Relaxed structures from a DFT study of Ti substituting for Si at the coincidence interface of C54 TiSi2(001) with Ta-terminated WC-type TaN(0001)

They can include metastable forms and reference structures, such as a clean host or a free molecule. Learned potentials proposed many of the starting structures, and made any amorphous part.

A slab (N57Si84Ta76Ti42), relaxed in r2SCAN with the first 59 atoms held:
259
Lattice="11.873 4.1324 0 2.3153 12.3972 0 0 0 34.83" pbc="T T F"
N 11.844 4.145 13.745
N 8.96 4.377 13.738
N 6.085 4.59 13.733
N 10.556 6.762 13.746
N 7.686 6.989 13.722
N 4.837 7.207 13.717
N 1.982 7.398 13.747
N 12.201 9.172 13.735
N 6.466 9.595 13.705
N 3.54 9.807 13.711
N 9.671 14.342 13.713
N 4.454 2.196 13.775
N 1.575 2.393 13.783
N 3.201 4.788 13.755
N 9.325 9.377 13.777
N 10.945 11.767 13.788
N 8.063 11.978 13.762
N 5.159 12.203 13.761
N 12.563 14.166 13.763
Ta 7.452 3.585 15.12
Ta 4.952 8.907 15.101
Ta 4.6 3.892 15.247
Ta 1.677 4.059 15.21
Ta 11.893 5.793 15.221
Ta 8.993 6.063 15.205
Ta 6.201 6.26 15.228
Ta 3.402 6.442 15.21
Ta 10.73 8.451 15.205
Ta 7.803 8.623 15.22
Ta 2.095 9.028 15.248
Ta 12.369 10.837 15.216
Ta 6.556 11.261 15.179
Ta 3.634 11.432 15.209
Ta 11.091 13.462 15.218
Ta 8.157 13.649 15.183
Ta 2.965 1.464 15.34
Ta 9.436 11.041 15.331
Ta 12.641 15.888 15.252
Si 10.111 5.504 17.448
Si 2.297 7.098 17.423
Si 11.968 9.564 17.449
Si 7.32 9.838 17.435
Si 5.025 10.939 17.399
Si 9.688 13.972 17.405
Si 5.088 2.686 17.46
Si 5.08 5.472 17.479
Si 7.348 7.04 17.46
Si 12.4 7.008 17.458
Ti 7.539 4.386 17.619
Ti 4.884 8.118 17.614
Si 2.646 9.87 17.597
Si 12.076 15.005 17.581
Ti 2.792 4.176 17.679
Ti 9.619 8.371 17.657
Ti 11.904 12.332 17.666
Ti 2.766 12.532 17.655
Ti 7.364 12.45 17.655
Si 2.771 1.491 17.88
Si 9.625 11.016 17.877
Ta 2.973 1.469 6.51
Ta 7.47 3.642 6.503
Ta 4.588 3.86 6.507
Ta 1.707 4.078 6.51
Ta 11.966 5.819 6.509
Ta 9.086 6.036 6.504
Ta 6.204 6.253 6.501
Ta 3.323 6.47 6.504
Ta 10.701 8.429 6.508
Ta 7.821 8.647 6.503
Ta 4.939 8.864 6.5
Ta 2.058 9.081 6.504
Ta 12.316 10.82 6.508
Ta 9.436 11.039 6.509
Ta 6.555 11.258 6.506
Ta 3.674 11.475 6.506
Ta 11.05 13.43 6.507
Ta 8.169 13.648 6.508
Ta 12.666 15.823 6.506
N 4.471 2.192 7.983
N 1.591 2.411 7.985
N 11.849 4.152 7.981
N 8.969 4.368 7.977
N 6.086 4.585 7.976
N 3.206 4.802 7.981
N 10.585 6.762 7.981
N 7.704 6.979 7.975
N 4.822 7.195 7.974
N 1.941 7.413 7.979
N 12.2 9.153 7.983
N 9.32 9.373 7.981
N 6.439 9.59 7.975
N 3.556 9.807 7.976
N 10.934 11.763 7.983
N 8.055 11.981 7.982
N 5.172 12.2 7.981
N 12.549 14.155 7.979
N 9.668 14.371 7.98
Ta 2.971 1.469 9.411
Ta 7.468 3.642 9.397
Ta 4.586 3.859 9.404
Ta 1.706 4.077 9.408
Ta 11.964 5.819 9.407
Ta 9.084 6.036 9.399
Ta 6.204 6.253 9.395
Ta 3.322 6.469 9.399
Ta 10.7 8.429 9.405
Ta 7.821 8.647 9.398
Ta 4.939 8.864 9.392
Ta 2.058 9.08 9.4
Ta 12.316 10.82 9.406
Ta 9.436 11.039 9.409
Ta 6.554 11.258 9.401
Ta 3.672 11.475 9.401
Ta 11.05 13.429 9.404
Ta 8.168 13.647 9.404
Ta 12.665 15.823 9.402
N 4.823 7.195 10.845
N 6.442 9.592 10.847
N 3.555 9.808 10.849
N 4.466 2.191 10.867
N 1.59 2.409 10.869
N 11.846 4.152 10.86
N 8.968 4.368 10.852
N 6.084 4.584 10.852
N 3.205 4.799 10.859
N 10.582 6.762 10.859
N 7.703 6.98 10.851
N 1.944 7.412 10.858
N 12.2 9.154 10.862
N 9.322 9.376 10.861
N 10.935 11.761 10.864
N 8.057 11.98 10.861
N 5.171 12.204 10.863
N 12.551 14.155 10.859
N 9.668 14.368 10.854
Ta 2.965 1.468 12.334
Ta 7.467 3.639 12.291
Ta 4.583 3.855 12.313
Ta 1.704 4.075 12.317
Ta 11.957 5.819 12.316
Ta 9.082 6.037 12.303
Ta 6.2 6.252 12.294
Ta 3.327 6.464 12.304
Ta 10.699 8.433 12.312
Ta 7.825 8.654 12.299
Ta 4.942 8.866 12.281
Ta 2.059 9.081 12.308
Ta 12.321 10.821 12.314
Ta 9.443 11.039 12.332
Ta 6.557 11.261 12.303
Ta 3.67 11.477 12.304
Ta 11.054 13.424 12.311
Ta 8.168 13.643 12.307
Ta 12.662 15.821 12.311
Ti 3.792 6.252 19.615
Ti 8.611 6.255 19.618
Si 8.685 3.51 19.708
Si 6.185 4.847 19.679
Si 10.971 4.841 19.727
Si 1.404 4.877 19.7
Si 11 7.623 19.687
Si 6.231 7.661 19.684
Si 3.728 8.996 19.704
Ti 6.155 10.38 19.689
Si 13.295 11.805 19.729
Ti 8.565 14.519 19.706
Ti 1.462 2.147 19.808
Si 3.915 3.477 19.775
Si 8.488 9.022 19.773
Ti 10.943 10.352 19.806
Si 3.856 11.784 19.795
Si 8.53 11.788 19.828
Si 6.195 13.106 19.829
Si 10.864 13.118 19.809
Ti 13.3 14.52 19.784
Si 6.269 3.529 21.844
Si 3.785 4.881 21.83
Si 8.555 4.875 21.831
Ti 6.203 6.248 21.817
Si 3.838 7.628 21.82
Si 8.622 7.625 21.835
Si 6.13 8.973 21.83
Si 1.44 0.724 21.906
Ti 3.845 2.127 21.908
Si 1.498 3.55 21.912
Ti 10.971 6.249 21.882
Ti 1.429 6.255 21.874
Si 10.899 8.951 21.91
Ti 3.782 10.369 21.884
Ti 8.559 10.369 21.913
Si 6.195 11.74 21.888
Si 10.959 11.774 21.909
Si 13.263 13.124 21.898
Si 8.527 13.154 21.895
Ti 10.928 14.54 21.889
Si 13.327 15.913 21.902
Si 4.977 6.921 23.927
Si 2.601 2.785 24.027
Si 7.371 2.815 23.985
Ti 5.016 4.188 23.966
Ti 9.767 4.177 24.003
Si 2.661 5.553 23.992
Si 7.423 5.59 23.96
Si 9.743 6.936 24.029
Ti 2.644 8.318 23.992
Ti 7.378 8.314 23.963
Ti 12.129 8.319 24.046
Si 5.032 9.711 23.957
Si 9.797 9.696 24.049
Si 7.34 11.058 23.988
Si 12.09 11.06 24.036
Ti 9.732 12.449 24.011
Ti 4.99 12.456 24.005
Si 7.385 13.841 23.985
Si 12.151 13.834 24.03
Si 0.292 1.425 24.058
Si 2.568 11.076 24.052
Si 5.014 2.797 26.103
Ti 7.408 4.191 26.132
Si 9.659 5.541 26.087
Si 5.038 5.584 26.081
Si 2.641 6.916 26.101
Si 12.262 6.94 26.134
Si 7.321 6.963 26.097
Ti 5.007 8.318 26.058
Si 7.42 9.703 26.105
Si 4.951 11.036 26.101
Ti 7.357 12.447 26.092
Si 9.751 13.867 26.113
Si 2.719 1.406 26.172
Ti 2.643 4.185 26.185
Ti 9.773 8.307 26.222
Si 2.677 9.693 26.167
Si 12.15 9.701 26.215
Si 9.706 11.083 26.161
Ti 12.123 12.447 26.209
Si 12.075 15.189 26.2
Ti 2.586 12.455 26.27
Si 10.877 6.329 27.961
Si 3.978 3.453 28.221
Si 6.076 4.819 28.183
Ti 3.868 6.216 28.236
Ti 8.362 6.207 28.247
Si 1.638 7.458 28.234
Si 6.176 7.739 28.242
Si 8.459 9.057 28.234
Ti 6.227 10.4 28.237
Si 8.535 11.822 28.25
Si 10.76 13.267 28.244
Ti 1.565 2.116 28.321
Si 8.719 3.492 28.329
Si 1.245 4.866 28.337
Si 3.883 8.925 28.277
Ti 10.939 10.552 28.287
Si 4.095 11.758 28.283
Si 6.25 13.114 28.297
Ti 13.305 14.392 28.296
Ti 8.523 14.524 28.261
Si 11.648 4.353 29.044

A slab (N57Si83Ta76Ti43), relaxed in r2SCAN with the first 59 atoms held:
259
Lattice="11.873 4.1324 0 2.3153 12.3972 0 0 0 34.83" pbc="T T F"
N 11.844 4.145 13.745
N 8.96 4.377 13.738
N 6.085 4.59 13.733
N 10.556 6.762 13.746
N 7.686 6.989 13.722
N 4.837 7.207 13.717
N 1.982 7.398 13.747
N 12.201 9.172 13.735
N 6.466 9.595 13.705
N 3.54 9.807 13.711
N 9.671 14.342 13.713
N 4.454 2.196 13.775
N 1.575 2.393 13.783
N 3.201 4.788 13.755
N 9.325 9.377 13.777
N 10.945 11.767 13.788
N 8.063 11.978 13.762
N 5.159 12.203 13.761
N 12.563 14.166 13.763
Ta 7.452 3.585 15.12
Ta 4.952 8.907 15.101
Ta 4.6 3.892 15.247
Ta 1.677 4.059 15.21
Ta 11.893 5.793 15.221
Ta 8.993 6.063 15.205
Ta 6.201 6.26 15.228
Ta 3.402 6.442 15.21
Ta 10.73 8.451 15.205
Ta 7.803 8.623 15.22
Ta 2.095 9.028 15.248
Ta 12.369 10.837 15.216
Ta 6.556 11.261 15.179
Ta 3.634 11.432 15.209
Ta 11.091 13.462 15.218
Ta 8.157 13.649 15.183
Ta 2.965 1.464 15.34
Ta 9.436 11.041 15.331
Ta 12.641 15.888 15.252
Si 10.111 5.504 17.448
Si 2.297 7.098 17.423
Si 11.968 9.564 17.449
Si 7.32 9.838 17.435
Si 5.025 10.939 17.399
Si 9.688 13.972 17.405
Si 5.088 2.686 17.46
Si 5.08 5.472 17.479
Si 7.348 7.04 17.46
Si 12.4 7.008 17.458
Ti 7.539 4.386 17.619
Ti 4.884 8.118 17.614
Si 2.646 9.87 17.597
Si 12.076 15.005 17.581
Ti 2.792 4.176 17.679
Ti 9.619 8.371 17.657
Ti 11.904 12.332 17.666
Ti 2.766 12.532 17.655
Ti 7.364 12.45 17.655
Si 2.771 1.491 17.88
Si 9.625 11.016 17.877
Ta 2.973 1.469 6.51
Ta 7.47 3.642 6.503
Ta 4.588 3.86 6.507
Ta 1.707 4.078 6.51
Ta 11.966 5.819 6.509
Ta 9.086 6.036 6.504
Ta 6.204 6.253 6.501
Ta 3.323 6.47 6.504
Ta 10.701 8.429 6.508
Ta 7.821 8.647 6.503
Ta 4.939 8.864 6.5
Ta 2.058 9.081 6.504
Ta 12.316 10.82 6.508
Ta 9.436 11.039 6.509
Ta 6.555 11.258 6.506
Ta 3.674 11.475 6.505
Ta 11.05 13.43 6.507
Ta 8.169 13.648 6.508
Ta 12.666 15.823 6.506
N 4.471 2.192 7.983
N 1.591 2.411 7.985
N 11.849 4.152 7.981
N 8.969 4.368 7.977
N 6.086 4.585 7.976
N 3.206 4.802 7.981
N 10.585 6.762 7.981
N 7.704 6.979 7.975
N 4.822 7.195 7.974
N 1.941 7.413 7.979
N 12.2 9.153 7.983
N 9.32 9.373 7.981
N 6.439 9.59 7.975
N 3.556 9.807 7.976
N 10.934 11.763 7.983
N 8.055 11.981 7.982
N 5.172 12.2 7.981
N 12.549 14.155 7.979
N 9.668 14.371 7.98
Ta 2.971 1.469 9.411
Ta 7.468 3.642 9.397
Ta 4.586 3.859 9.404
Ta 1.707 4.077 9.408
Ta 11.964 5.819 9.407
Ta 9.084 6.036 9.399
Ta 6.204 6.253 9.395
Ta 3.322 6.469 9.399
Ta 10.7 8.429 9.405
Ta 7.821 8.647 9.398
Ta 4.939 8.864 9.392
Ta 2.058 9.08 9.4
Ta 12.316 10.82 9.406
Ta 9.436 11.039 9.409
Ta 6.554 11.258 9.401
Ta 3.672 11.475 9.401
Ta 11.05 13.429 9.404
Ta 8.168 13.647 9.404
Ta 12.665 15.823 9.402
N 4.823 7.195 10.845
N 6.442 9.592 10.847
N 3.555 9.808 10.849
N 4.466 2.191 10.867
N 1.59 2.409 10.869
N 11.846 4.152 10.86
N 8.968 4.368 10.852
N 6.084 4.584 10.852
N 3.205 4.799 10.859
N 10.582 6.762 10.859
N 7.703 6.98 10.851
N 1.944 7.412 10.858
N 12.2 9.154 10.862
N 9.322 9.376 10.861
N 10.935 11.761 10.864
N 8.057 11.98 10.861
N 5.171 12.204 10.863
N 12.551 14.155 10.859
N 9.668 14.368 10.854
Ta 2.965 1.468 12.334
Ta 7.467 3.639 12.291
Ta 4.583 3.855 12.313
Ta 1.704 4.075 12.317
Ta 11.957 5.819 12.316
Ta 9.082 6.037 12.303
Ta 6.2 6.252 12.294
Ta 3.327 6.464 12.304
Ta 10.699 8.433 12.312
Ta 7.825 8.654 12.299
Ta 4.942 8.866 12.281
Ta 2.059 9.081 12.308
Ta 12.321 10.821 12.314
Ta 9.443 11.039 12.332
Ta 6.557 11.261 12.303
Ta 3.67 11.477 12.304
Ta 11.054 13.424 12.311
Ta 8.168 13.643 12.307
Ta 12.662 15.821 12.311
Ti 3.796 6.256 19.626
Ti 8.614 6.257 19.617
Si 8.681 3.51 19.703
Si 10.97 4.831 19.721
Si 1.409 4.878 19.696
Si 6.187 4.853 19.685
Si 10.999 7.624 19.672
Si 6.232 7.665 19.7
Si 3.725 8.99 19.713
Ti 6.154 10.378 19.699
Si 13.296 11.804 19.729
Ti 8.563 14.52 19.708
Ti 1.46 2.144 19.802
Si 3.913 3.479 19.78
Si 8.487 9.026 19.772
Ti 10.947 10.355 19.795
Si 3.85 11.773 19.795
Si 8.53 11.791 19.828
Si 6.19 13.104 19.832
Si 10.862 13.12 19.8
Ti 13.296 14.515 19.783
Si 6.266 3.531 21.845
Si 3.785 4.884 21.84
Si 8.556 4.876 21.821
Ti 6.192 6.253 21.84
Ti 10.968 6.252 21.85
Si 8.61 7.628 21.837
Si 1.45 0.718 21.892
Ti 3.852 2.127 21.916
Si 1.506 3.542 21.897
Ti 1.429 6.252 21.869
Si 3.842 7.633 21.856
Si 6.118 8.974 21.863
Si 10.903 8.956 21.885
Ti 3.798 10.358 21.893
Ti 8.543 10.376 21.913
Si 6.2 11.744 21.906
Si 10.949 11.775 21.892
Si 13.276 13.117 21.9
Si 8.517 13.155 21.901
Ti 10.93 14.537 21.876
Si 13.33 15.909 21.894
Si 0.31 1.444 23.98
Si 2.606 2.797 24.027
Si 7.369 2.798 23.962
Ti 5.02 4.189 23.97
Ti 9.773 4.19 23.998
Si 2.676 5.569 23.992
Si 7.427 5.58 23.953
Si 4.977 6.938 24.008
Si 9.735 6.914 23.989
Ti 2.635 8.331 24.039
Ti 7.383 8.321 23.985
Ti 12.135 8.322 24.008
Si 5.03 9.72 24.049
Si 9.794 9.697 23.994
Si 2.581 11.047 24.017
Si 7.329 11.063 24.026
Si 12.1 11.081 24.007
Ti 9.731 12.448 24.004
Ti 4.978 12.452 24.013
Si 7.376 13.822 24.023
Si 12.145 13.842 24.014
Si 5.023 2.8 26.098
Ti 7.401 4.188 26.086
Si 5.074 5.551 26.121
Si 2.613 6.899 26.128
Si 7.388 6.898 26.104
Si 12.112 6.916 26.12
Ti 9.755 8.316 26.134
Si 7.38 9.699 26.129
Si 12.149 9.715 26.127
Si 9.718 11.055 26.12
Ti 2.583 12.459 26.109
Si 9.732 13.863 26.101
Si 12.036 15.194 26.144
Si 2.645 1.392 26.202
Ti 2.648 4.184 26.174
Si 9.84 5.545 26.18
Ti 4.992 8.3 26.224
Si 4.953 11.101 26.161
Ti 12.124 12.449 26.176
Ti 7.351 12.458 26.197
Si 2.65 9.765 26.26
Si 3.946 3.336 28.214
Si 8.575 3.581 28.247
Si 1.323 4.951 28.245
Ti 3.859 6.218 28.226
Si 6.357 7.495 28.226
Si 11.008 7.603 28.213
Si 8.479 9.014 28.245
Si 8.659 11.684 28.233
Si 10.714 13.138 28.208
Ti 8.502 14.47 28.241
Ti 1.426 2.211 28.297
Si 6.185 4.81 28.253
Ti 8.634 6.236 28.267
Si 1.614 7.532 28.27
Ti 6.195 10.308 28.277
Ti 10.936 10.399 28.252
Ti 13.059 14.359 28.333
Si 11.026 4.711 28.396
Ti 3.679 11.567 28.353
Si 5.901 13.044 28.355
Si 3.654 8.996 28.516

A slab (N57Si83Ta76Ti43), relaxed in r2SCAN with the first 59 atoms held:
259
Lattice="11.873 4.1324 0 2.3153 12.3972 0 0 0 34.83" pbc="T T F"
N 11.844 4.145 13.745
N 8.96 4.377 13.738
N 6.085 4.59 13.733
N 10.556 6.762 13.746
N 7.686 6.989 13.722
N 4.837 7.207 13.717
N 1.982 7.398 13.747
N 12.201 9.172 13.735
N 6.466 9.595 13.705
N 3.54 9.807 13.711
N 9.671 14.342 13.713
N 4.454 2.196 13.775
N 1.575 2.393 13.783
N 3.201 4.788 13.755
N 9.325 9.377 13.777
N 10.945 11.767 13.788
N 8.063 11.978 13.762
N 5.159 12.203 13.761
N 12.563 14.166 13.763
Ta 7.452 3.585 15.12
Ta 4.952 8.907 15.101
Ta 4.6 3.892 15.247
Ta 1.677 4.059 15.21
Ta 11.893 5.793 15.221
Ta 8.993 6.063 15.205
Ta 6.201 6.26 15.228
Ta 3.402 6.442 15.21
Ta 10.73 8.451 15.205
Ta 7.803 8.623 15.22
Ta 2.095 9.028 15.248
Ta 12.369 10.837 15.216
Ta 6.556 11.261 15.179
Ta 3.634 11.432 15.209
Ta 11.091 13.462 15.218
Ta 8.157 13.649 15.183
Ta 2.965 1.464 15.34
Ta 9.436 11.041 15.331
Ta 12.641 15.888 15.252
Si 10.111 5.504 17.448
Si 2.297 7.098 17.423
Si 11.968 9.564 17.449
Si 7.32 9.838 17.435
Si 5.025 10.939 17.399
Si 9.688 13.972 17.405
Si 5.088 2.686 17.46
Si 5.08 5.472 17.479
Si 7.348 7.04 17.46
Si 12.4 7.008 17.458
Ti 7.539 4.386 17.619
Ti 4.884 8.118 17.614
Si 2.646 9.87 17.597
Si 12.076 15.005 17.581
Ti 2.792 4.176 17.679
Ti 9.619 8.371 17.657
Ti 11.904 12.332 17.666
Ti 2.766 12.532 17.655
Ti 7.364 12.45 17.655
Si 2.771 1.491 17.88
Si 9.625 11.016 17.877
Ta 2.973 1.469 6.51
Ta 7.47 3.642 6.503
Ta 4.588 3.86 6.507
Ta 1.707 4.078 6.51
Ta 11.966 5.819 6.509
Ta 9.086 6.036 6.504
Ta 6.204 6.253 6.501
Ta 3.323 6.47 6.504
Ta 10.701 8.429 6.508
Ta 7.821 8.647 6.503
Ta 4.939 8.864 6.5
Ta 2.058 9.081 6.504
Ta 12.316 10.82 6.508
Ta 9.436 11.039 6.509
Ta 6.555 11.258 6.506
Ta 3.674 11.475 6.505
Ta 11.05 13.43 6.507
Ta 8.169 13.648 6.508
Ta 12.666 15.823 6.506
N 4.471 2.192 7.983
N 1.591 2.411 7.985
N 11.849 4.152 7.981
N 8.969 4.368 7.977
N 6.086 4.585 7.976
N 3.206 4.802 7.981
N 10.585 6.762 7.981
N 7.704 6.979 7.975
N 4.822 7.195 7.974
N 1.941 7.413 7.979
N 12.2 9.153 7.983
N 9.32 9.373 7.981
N 6.439 9.59 7.975
N 3.556 9.807 7.976
N 10.934 11.763 7.983
N 8.055 11.981 7.982
N 5.172 12.2 7.981
N 12.549 14.155 7.979
N 9.668 14.371 7.98
Ta 2.971 1.469 9.411
Ta 7.468 3.642 9.397
Ta 4.586 3.859 9.404
Ta 1.707 4.077 9.408
Ta 11.964 5.819 9.407
Ta 9.084 6.036 9.399
Ta 6.204 6.253 9.395
Ta 3.322 6.469 9.399
Ta 10.7 8.429 9.405
Ta 7.821 8.647 9.398
Ta 4.939 8.864 9.392
Ta 2.058 9.08 9.4
Ta 12.316 10.82 9.406
Ta 9.436 11.039 9.409
Ta 6.554 11.258 9.401
Ta 3.672 11.475 9.401
Ta 11.05 13.429 9.404
Ta 8.168 13.647 9.404
Ta 12.665 15.823 9.402
N 4.823 7.195 10.845
N 6.442 9.592 10.847
N 3.555 9.808 10.849
N 4.466 2.191 10.867
N 1.59 2.409 10.869
N 11.846 4.152 10.86
N 8.968 4.368 10.852
N 6.084 4.584 10.852
N 3.205 4.799 10.859
N 10.582 6.762 10.859
N 7.703 6.98 10.851
N 1.944 7.412 10.858
N 12.2 9.154 10.862
N 9.322 9.376 10.861
N 10.935 11.761 10.864
N 8.057 11.98 10.861
N 5.171 12.204 10.863
N 12.551 14.155 10.859
N 9.668 14.368 10.854
Ta 2.965 1.468 12.335
Ta 7.467 3.639 12.291
Ta 4.583 3.855 12.313
Ta 1.704 4.075 12.317
Ta 11.957 5.819 12.316
Ta 9.082 6.037 12.303
Ta 6.2 6.252 12.294
Ta 3.327 6.464 12.304
Ta 10.699 8.433 12.312
Ta 7.825 8.654 12.299
Ta 4.942 8.866 12.281
Ta 2.059 9.081 12.308
Ta 12.321 10.821 12.314
Ta 9.443 11.039 12.332
Ta 6.557 11.261 12.303
Ta 3.67 11.477 12.304
Ta 11.054 13.424 12.311
Ta 8.168 13.643 12.307
Ta 12.662 15.821 12.311
Ti 3.793 6.251 19.615
Ti 8.611 6.254 19.623
Si 8.684 3.511 19.711
Si 6.185 4.846 19.682
Si 10.97 4.837 19.725
Si 1.405 4.877 19.693
Si 10.998 7.621 19.678
Si 6.229 7.658 19.69
Si 3.728 8.995 19.705
Ti 6.153 10.38 19.699
Si 13.295 11.806 19.724
Ti 8.563 14.519 19.709
Ti 1.458 2.143 19.804
Si 3.915 3.474 19.776
Si 8.491 9.023 19.774
Ti 10.946 10.356 19.797
Si 3.854 11.785 19.801
Si 8.53 11.792 19.827
Si 6.188 13.103 19.833
Si 10.862 13.121 19.806
Ti 13.299 14.523 19.783
Si 3.789 4.881 21.829
Si 8.557 4.87 21.842
Ti 6.206 6.245 21.827
Si 3.844 7.624 21.817
Si 8.618 7.625 21.844
Si 6.133 8.969 21.846
Si 1.439 0.723 21.907
Ti 3.85 2.127 21.915
Si 1.503 3.547 21.895
Si 6.271 3.528 21.852
Ti 10.974 6.247 21.869
Ti 1.428 6.254 21.864
Si 10.897 8.951 21.886
Ti 3.785 10.364 21.885
Ti 8.543 10.375 21.91
Si 6.197 11.741 21.907
Si 10.951 11.771 21.9
Si 13.264 13.126 21.886
Si 8.517 13.152 21.902
Ti 10.92 14.537 21.89
Si 13.313 15.915 21.913
Si 4.978 6.925 23.938
Si 2.599 2.801 24.012
Si 7.37 2.817 23.997
Ti 5.012 4.184 23.97
Ti 9.775 4.207 24.041
Si 2.663 5.559 23.983
Si 7.429 5.583 23.987
Si 9.737 6.91 24.002
Ti 2.634 8.31 23.977
Ti 7.383 8.314 23.989
Ti 12.134 8.318 24.013
Si 5.033 9.707 23.974
Si 9.8 9.7 23.989
Si 7.338 11.046 24.034
Si 2.576 11.074 24.033
Si 12.096 11.058 24.02
Ti 4.978 12.453 24.017
Ti 9.733 12.452 24.007
Si 7.38 13.829 24.012
Si 12.147 13.828 24.007
Si 0.302 1.458 24.055
Si 2.66 1.446 26.136
Si 5 2.805 26.109
Si 5.026 5.594 26.078
Si 2.628 6.919 26.086
Si 7.312 6.921 26.134
Ti 4.999 8.31 26.084
Ti 9.739 8.319 26.107
Si 2.667 9.673 26.133
Si 4.993 11.025 26.125
Si 9.713 11.044 26.119
Si 9.753 13.848 26.121
Si 12.083 15.164 26.133
Ti 2.636 4.197 26.175
Ti 7.412 4.184 26.16
Si 12.114 6.971 26.161
Si 7.44 9.667 26.191
Si 12.117 9.655 26.193
Ti 2.591 12.433 26.236
Ti 12.121 12.444 26.18
Ti 7.356 12.451 26.166
Si 9.805 5.631 26.261
Si 3.929 3.426 28.222
Si 6.003 4.857 28.188
Ti 3.799 6.198 28.23
Si 1.566 7.459 28.206
Si 6.175 7.715 28.244
Si 3.948 11.615 28.241
Si 8.636 11.705 28.219
Si 10.782 13.218 28.245
Ti 8.522 14.523 28.238
Ti 13.322 14.477 28.228
Ti 1.465 2.041 28.283
Si 8.752 3.399 28.274
Si 1.193 4.763 28.338
Ti 8.335 6.093 28.333
Ti 10.835 7.418 28.346
Si 3.79 8.931 28.262
Ti 6.236 10.37 28.277
Ti 10.917 10.467 28.292
Si 6.046 13.163 28.252
Si 8.635 8.846 28.398
Si 10.797 4.853 28.52
